Relaxed crystal structures

KHfTe2 (R-3m), relaxed in r2SCAN:
{"group": "R-3m", "cell": {"a": 4.156, "c": 24.902}, "sites": [["Hf", "3a", 0, 0, 0], ["K", "3b", 0, 0, 0.5], ["Te", "6c", 0, 0, 0.2659]]}

CsHf3Bi5 (P6/mmm), relaxed in r2SCAN:
{"group": "P6/mmm", "cell": {"a": 6.073, "c": 9.626}, "sites": [["Cs", "1a", 0, 0, 0], ["Hf", "3g", 0.5, 0, 0.5], ["Bi", "1b", 0, 0, 0.5], ["Bi", "4h", "1/3", "2/3", 0.2366]]}

CsHf3Bi4Sb (P6/mmm), relaxed in r2SCAN:
{"group": "P6/mmm", "cell": {"a": 5.99, "c": 9.756}, "sites": [["Cs", "1a", 0, 0, 0], ["Hf", "3g", 0.5, 0, 0.5], ["Sb", "1b", 0, 0, 0.5], ["Bi", "4h", "1/3", "2/3", 0.237]]}

CsHf3SnBi4 (P6/mmm), relaxed in r2SCAN:
{"group": "P6/mmm", "cell": {"a": 6.054, "c": 9.636}, "sites": [["Cs", "1a", 0, 0, 0], ["Hf", "3g", 0.5, 0, 0.5], ["Sn", "1b", 0, 0, 0.5], ["Bi", "4h", "1/3", "2/3", 0.2375]]}

CsHf3Bi4Te (P6/mmm), relaxed in r2SCAN:
{"group": "P6/mmm", "cell": {"a": 6.009, "c": 9.753}, "sites": [["Cs", "1a", 0, 0, 0], ["Hf", "3g", 0.5, 0, 0.5], ["Te", "1b", 0, 0, 0.5], ["Bi", "4h", "1/3", "2/3", 0.2378]]}

CsHf3Bi4As (P6/mmm), relaxed in r2SCAN:
{"group": "P6/mmm", "cell": {"a": 5.815, "c": 10.085}, "sites": [["Cs", "1a", 0, 0, 0], ["Hf", "3g", 0.5, 0, 0.5], ["As", "1b", 0, 0, 0.5], ["Bi", "4h", "1/3", "2/3", 0.2404]]}

CsHf3Bi4Sb (P3m1), relaxed in r2SCAN:
{"group": "P3m1", "cell": {"a": 6.073, "c": 9.548}, "sites": [["Cs", "1a", 0, 0, 0], ["Hf", "3d", 0.4998, 0.5002, 0.4808], ["Bi", "1a", 0, 0, 0.4827], ["Sb", "1b", "1/3", "2/3", 0.2286], ["Bi", "1b", "1/3", "2/3", 0.7476], ["Bi", "1c", "2/3", "1/3", 0.2188], ["Bi", "1c", "2/3", "1/3", 0.7472]]}

CsHf3Bi4Sb (Pmmm), relaxed in r2SCAN:
{"group": "Pmmm", "cell": {"a": 4.27, "b": 5.183, "c": 13.914}, "sites": [["Cs", "1b", 0.5, 0, 0], ["Hf", "1c", 0, 0, 0.5], ["Hf", "2r", 0, 0.5, 0.3636], ["Sb", "1h", 0.5, 0.5, 0.5], ["Bi", "2q", 0, 0, 0.2645], ["Bi", "2t", 0.5, 0.5, 0.212]]}
